Relaxed structures: Fm-3m PrH2(111) on P63/mmc Nb2GaC(0001)

7 cells of PrH2(111) on 12 of Nb2GaC(0001), with [2-31] along [1-100]; the film is strained by +4.5% and +4.5% in the plane and −1.2% along its normal. The learned potential PET-MAD placed the film on the substrate, for up to three pairs of terminations. DFT then relaxed up to 6 Å on each side of the interface, with the rest of the substrate held and the rest of the film rigid, and the same atoms of each slab alone.

The interface (24 C, 24 Ga, 56 H, 48 Nb and 28 Pr atoms), relaxed in r2SCAN+rVV10:
180
Lattice="0 10.8293 0 -9.3785 -5.4146 0 0 0 38.4" pbc="T T F"
Ga -9.375 -3.614 6.87
Ga -7.812 -0.906 6.87
Ga -4.686 -0.906 6.87
Ga -9.375 1.801 6.87
Ga -6.249 1.801 6.87
Ga -3.123 1.801 6.87
Ga -7.812 4.508 6.87
Ga -4.686 4.508 6.87
Ga -1.56 4.508 6.87
Ga -6.249 7.216 6.87
Ga -3.123 7.216 6.87
Ga -1.56 9.923 6.87
Nb -7.817 -4.513 8.972
Nb -6.254 -1.805 8.972
Nb -3.128 -1.805 8.972
Nb -7.817 0.902 8.972
Nb -4.691 0.902 8.972
Nb -1.565 0.902 8.972
Nb -6.254 3.609 8.972
Nb -3.128 3.61 8.972
Nb -0.002 3.61 8.972
Nb -4.691 6.317 8.972
Nb -1.565 6.317 8.972
Nb -0.002 9.024 8.972
C -7.819 -2.708 10.196
C -4.692 -2.708 10.196
C -6.256 0 10.196
C -3.129 0 10.196
C -0.003 0 10.196
C -7.819 2.707 10.196
C -4.692 2.707 10.196
C -1.566 2.707 10.196
C -6.256 5.414 10.196
C -3.129 5.414 10.196
C -0.003 5.414 10.196
C -1.566 8.122 10.196
Nb -6.255 -3.61 11.421
Nb -7.818 -0.903 11.421
Nb -4.692 -0.902 11.421
Nb -1.566 -0.902 11.421
Nb -6.255 1.805 11.421
Nb -3.129 1.805 11.421
Nb -0.003 1.805 11.421
Nb -7.818 4.512 11.421
Nb -4.692 4.512 11.421
Nb -1.566 4.512 11.421
Nb -3.129 7.219 11.421
Nb -0.003 7.219 11.421
Ga -7.815 -4.512 13.583
Ga -6.252 -1.805 13.583
Ga -3.126 -1.805 13.583
Ga -7.815 0.902 13.583
Ga -4.689 0.902 13.583
Ga -1.563 0.902 13.583
Ga -6.252 3.61 13.583
Ga -3.126 3.61 13.583
Ga 0 3.61 13.583
Ga -4.689 6.317 13.583
Ga -1.563 6.317 13.583
Ga 0 9.024 13.583
Nb -9.373 -3.61 15.718
Nb -4.705 -0.855 15.735
Nb -1.562 4.49 15.737
Nb -6.274 7.204 15.733
Nb -3.131 7.206 15.688
Nb -1.536 9.94 15.724
Nb -7.804 -0.894 15.769
Nb -9.329 1.791 15.758
Nb -6.25 1.811 15.83
Nb -3.141 1.828 15.779
Nb -7.811 4.485 15.789
Nb -4.725 4.482 15.78
C -4.689 -2.676 16.882
C -3.171 5.399 16.933
C -1.531 8.104 16.901
C -7.816 -2.695 16.985
C -9.37 -0.006 16.995
C -3.116 0.015 16.96
C -1.583 2.712 16.994
C -9.358 5.392 16.992
C -6.27 5.407 17.026
C -6.232 0.022 17.057
C -7.818 2.684 17.096
C -4.705 2.715 17.096
Nb -3.093 9.002 18.025
Nb -1.624 6.315 18.066
Nb -4.717 6.412 18.123
Nb -7.853 -4.488 18.202
Nb -6.182 -1.824 18.172
Nb -1.522 0.897 18.165
Nb -0.019 3.582 18.183
Nb -7.827 0.836 18.306
Nb -4.605 0.885 18.299
Nb -6.286 3.648 18.328
Nb -3.139 3.689 18.259
Nb -0.074 8.966 18.251
H 0 1.825 19.398
H -5.433 -3.053 19.654
H -2.953 4.221 20.093
H -0.666 8.724 20.115
H -7.89 0.398 20.233
H -4.095 0.871 20.227
H -6.419 3.852 20.294
Pr -3.401 -1.364 21.01
Pr -0.661 6.426 21.027
Pr -7.469 -2.104 21.097
Pr -2.15 2.376 21.127
Pr -8.614 4.758 21.148
Pr -4.742 5.4 21.062
Pr -6.114 1.647 21.162
H -0.344 4.025 21.738
H -5.641 -0.715 21.831
H -1.583 0.054 21.779
H -6.893 6.417 21.787
H -2.977 7.113 21.775
H -8.31 2.506 21.892
H -4.293 3.164 21.895
H -3.397 -1.417 23.442
H -7.419 -2.164 23.526
H -2.082 2.45 23.548
H -4.734 5.539 23.519
H -0.726 6.337 23.483
H -6.083 1.675 23.582
H -8.747 4.77 23.564
Pr -5.64 -0.648 24.223
Pr -1.609 0.133 24.208
Pr -0.284 4.002 24.187
Pr -6.981 6.347 24.215
Pr -2.956 7.09 24.189
Pr -8.316 2.461 24.253
Pr -4.304 3.226 24.254
H -9.21 -3.723 24.994
H -5.179 -2.957 24.986
H -7.871 0.129 24.998
H -3.838 0.9 24.998
H -6.531 4.019 25.003
H -2.506 4.788 24.989
H -1.177 8.642 24.99
H -5.626 -0.643 26.591
H -1.607 0.13 26.591
H -8.305 2.451 26.591
H -4.286 3.224 26.591
H -0.267 3.998 26.591
H -6.966 6.318 26.591
H -2.946 7.092 26.591
Pr -9.197 -3.735 27.397
Pr -5.178 -2.961 27.397
Pr -7.857 0.133 27.397
Pr -3.838 0.907 27.397
Pr -6.518 4.001 27.397
Pr -2.498 4.774 27.397
Pr -1.159 8.642 27.397
H -7.413 -2.187 28.206
H -3.394 -1.414 28.206
H -6.074 1.68 28.206
H -2.054 2.454 28.206
H -8.753 4.774 28.206
H -4.734 5.548 28.206
H -0.714 6.322 28.206
H -9.193 -3.733 29.881
H -5.173 -2.959 29.881
H -7.853 0.135 29.881
H -3.833 0.908 29.881
H -6.513 4.002 29.881
H -2.494 4.776 29.881
H -1.154 8.643 29.881
Pr -7.41 -2.193 30.546
Pr -3.391 -1.419 30.546
Pr -6.071 1.675 30.546
Pr -2.051 2.449 30.546
Pr -8.75 4.769 30.546
Pr -4.731 5.543 30.546
Pr -0.711 6.316 30.546
H -5.627 -0.642 31.396
H -1.607 0.132 31.396
H -8.306 2.452 31.396
H -4.287 3.226 31.396
H -0.268 4 31.396
H -6.966 6.32 31.396
H -2.947 7.094 31.396

The strained slab of Fm-3m PrH2(111) alone (56 H and 28 Pr atoms), relaxed in r2SCAN+rVV10:
84
Lattice="0 10.8293 0 -9.3785 -5.4146 0 0 0 25.6" pbc="T T F"
H -9.218 -3.732 7.331
H -5.199 -2.959 7.331
H -7.878 0.135 7.331
H -3.859 0.909 7.331
H -6.539 4.003 7.331
H -2.519 4.776 7.331
H -1.179 8.644 7.331
Pr -7.434 -2.183 8.209
Pr -3.414 -1.409 8.209
Pr -6.094 1.685 8.209
Pr -2.074 2.458 8.209
Pr -8.773 4.779 8.209
Pr -4.754 5.552 8.209
Pr -0.735 6.326 8.209
H -5.646 -0.637 8.8
H -1.626 0.137 8.8
H -8.325 2.457 8.8
H -4.306 3.231 8.8
H -0.287 4.004 8.8
H -6.985 6.325 8.8
H -2.966 7.098 8.8
H -7.426 -2.185 10.505
H -3.406 -1.411 10.505
H -6.086 1.683 10.505
H -2.066 2.456 10.505
H -8.765 4.777 10.505
H -4.746 5.55 10.505
H -0.727 6.324 10.505
Pr -5.638 -0.636 11.237
Pr -1.619 0.138 11.237
Pr -8.317 2.458 11.237
Pr -4.298 3.232 11.237
Pr -0.279 4.005 11.237
Pr -6.978 6.326 11.237
Pr -2.958 7.099 11.237
H -9.21 -3.726 12.027
H -5.191 -2.952 12.027
H -7.87 0.142 12.027
H -3.851 0.915 12.027
H -6.531 4.01 12.027
H -2.511 4.783 12.027
H -1.172 8.651 12.027
H -5.643 -0.644 13.619
H -1.623 0.13 13.619
H -8.322 2.45 13.619
H -4.303 3.224 13.619
H -0.284 3.997 13.619
H -6.983 6.318 13.619
H -2.963 7.091 13.619
Pr -9.214 -3.735 14.425
Pr -5.195 -2.962 14.425
Pr -7.874 0.132 14.425
Pr -3.855 0.906 14.425
Pr -6.535 4 14.425
Pr -2.515 4.774 14.425
Pr -1.175 8.641 14.425
H -7.43 -2.188 15.234
H -3.411 -1.414 15.234
H -6.09 1.68 15.234
H -2.071 2.453 15.234
H -8.77 4.774 15.234
H -4.751 5.547 15.234
H -0.731 6.321 15.234
H -9.209 -3.733 16.91
H -5.19 -2.96 16.91
H -7.87 0.134 16.91
H -3.85 0.908 16.91
H -6.53 4.002 16.91
H -2.51 4.775 16.91
H -1.171 8.643 16.91
Pr -7.427 -2.193 17.574
Pr -3.408 -1.419 17.574
Pr -6.087 1.675 17.574
Pr -2.068 2.448 17.574
Pr -8.767 4.769 17.574
Pr -4.748 5.542 17.574
Pr -0.728 6.316 17.574
H -5.644 -0.642 18.424
H -1.624 0.131 18.424
H -8.323 2.452 18.424
H -4.304 3.225 18.424
H -0.284 3.999 18.424
H -6.983 6.32 18.424
H -2.964 7.093 18.424
